Relaxed surfaces of LiSi2VO6 (P21/c)

Miller indices refer to the conventional cell with roughly a = 9.7 Å, b = 8.6 Å, c = 5.3 Å, beta = 108.1°. A slab's termination, or an adsorbate's site, needn't be the most stable one. Unless it was free, the lattice is the bulk crystal's, which may come from another functional.

A (110) slab with O added as an adsorbate (8 Li, 49 O, 16 Si and 8 V atoms, net moment 2 μB), relaxed in r2SCAN+U with the first 20 atoms held:
81
Lattice="5.284 0 0 -2.1173 12.5022 0 0 0 26.6475" pbc="T T F"
O 0.505 2.4 5.909
O 2.086 8.652 5.905
O 1.797 5.859 6.23
O -1.905 12.111 6.243
V 1.147 4.066 6.577
V 2.721 10.318 6.578
Si 0.336 1.101 6.847
Si 1.917 7.35 6.839
O 2.758 3.465 7.402
O -0.953 9.715 7.405
O 1.721 1.016 7.796
Li 3.582 5.186 7.814
O 3.298 7.266 7.793
Li -0.135 11.435 7.821
O 4.355 1.331 7.883
O 0.646 7.577 7.868
O 0.093 4.252 8.113
O 1.664 10.504 8.111
Si 2.935 2.068 8.192
Si -0.77 8.315 8.187
Si 0.279 4.615 9.666
Si 1.873 10.857 9.668
O 2.956 2.323 9.793
O 1.614 5.528 9.847
O -0.735 8.566 9.792
O 3.228 11.744 9.835
O 4.235 5.53 9.909
O 0.56 11.788 9.932
Li 4.729 1.597 10.427
Li 1.037 7.843 10.442
O 0.325 3.389 10.741
O 1.918 9.634 10.747
Si 2.906 5.647 10.84
Si -0.781 11.889 10.848
O 1.2 0.84 11.488
V 2.101 2.552 11.471
O 2.794 7.099 11.488
V 3.703 8.803 11.473
O 2.94 4.381 11.863
O -0.743 10.631 11.885
O 3.89 1.847 12.275
O 0.201 8.1 12.297
V -0.555 3.682 12.668
O 0.356 5.387 12.686
V 1.049 9.925 12.691
O 1.939 11.64 12.683
Si 3.918 0.594 13.315
Si 0.22 6.84 13.337
O 1.217 2.852 13.395
O 2.83 9.106 13.408
Li 2.099 4.64 13.709
Li -1.553 10.873 13.757
O 2.571 0.703 14.226
O -1.144 6.921 14.204
O -0.095 0.747 14.333
O 3.853 3.872 14.342
O 1.508 6.987 14.329
O 0.231 10.111 14.396
Si 1.258 1.638 14.48
Si 2.86 7.864 14.455
Si 3.9 4.164 15.935
O 1.464 2.02 16.03
O 3.055 8.306 16.014
Si 0.276 10.401 15.997
O 2.502 4.94 16.247
Li 3.248 1.073 16.29
O -0.16 5.194 16.282
O -1.165 11.143 16.258
O 1.456 11.528 16.321
O 4.071 2.778 16.758
O 0.531 9.085 16.87
Li -0.427 7.46 16.992
Si 1.203 5.171 17.224
Si 2.838 11.425 17.246
V 0.415 2.217 17.571
V 2.306 8.34 17.628
O 1.241 6.736 17.714
O 5.111 0.38 17.91
O 2.633 10.076 18.142
O 1.05 3.907 18.212
O 3.482 7.673 18.484

A (110) slab (8 Li, 48 O, 16 Si and 8 V atoms), relaxed in r2SCAN+U with the first 20 atoms held:
80
Lattice="5.284 0 0 -2.1173 12.5022 0 0 0 26.6475" pbc="T T F"
O 0.505 2.4 5.909
O 2.086 8.652 5.905
O 1.797 5.859 6.23
O -1.905 12.111 6.243
V 1.147 4.066 6.577
V 2.721 10.318 6.578
Si 0.336 1.101 6.847
Si 1.917 7.35 6.839
O 2.758 3.465 7.402
O -0.953 9.715 7.405
O 1.721 1.016 7.796
Li 3.582 5.186 7.814
O 3.298 7.266 7.793
Li -0.135 11.435 7.821
O 4.355 1.331 7.883
O 0.646 7.577 7.868
O 0.093 4.252 8.113
O 1.664 10.504 8.111
Si 2.935 2.068 8.192
Si -0.77 8.315 8.187
Si 0.287 4.614 9.667
Si 1.875 10.864 9.664
O 2.959 2.324 9.794
O 1.629 5.519 9.841
O -0.738 8.565 9.791
O 3.227 11.756 9.828
O 4.247 5.534 9.915
O 0.561 11.794 9.925
Li 4.735 1.603 10.426
Li 1.037 7.849 10.427
O 0.333 3.389 10.743
O 1.92 9.639 10.741
Si 2.915 5.645 10.842
Si -0.781 11.896 10.839
O 1.206 0.845 11.486
V 2.109 2.555 11.475
O 2.797 7.095 11.492
V 3.698 8.806 11.473
O 2.949 4.382 11.869
O -0.746 10.632 11.867
O 3.901 1.858 12.283
O 0.205 8.109 12.284
V -0.543 3.685 12.678
O 0.361 5.395 12.663
V 1.046 9.936 12.676
O 1.948 11.647 12.66
Si 3.936 0.594 13.309
Si 0.238 6.846 13.312
O 1.234 2.85 13.408
O 2.822 9.102 13.41
Li 2.115 4.641 13.73
Li -1.578 10.889 13.727
O 2.596 0.698 14.227
O -1.098 6.952 14.233
O -0.07 0.73 14.319
O 1.519 6.979 14.317
O 3.892 3.919 14.359
O 0.2 10.171 14.358
Si 1.279 1.625 14.484
Si 2.867 7.877 14.487
O 1.484 1.989 16.036
Si 3.921 4.169 15.963
O 3.069 8.236 16.041
Si 0.222 10.423 15.962
Li 3.278 1.051 16.324
O 2.503 4.906 16.277
Li -0.414 7.299 16.334
O -1.201 11.155 16.269
O -0.149 5.218 16.358
O 1.433 11.477 16.363
O 4.101 2.768 16.748
O 0.402 9.024 16.747
Si 1.234 5.135 17.309
Si 2.82 11.387 17.308
V 0.429 2.171 17.572
V 2.013 8.422 17.573
O 5.068 0.375 17.917
O 1.353 6.629 17.911
O 1.066 3.836 18.246
O 2.652 10.087 18.243
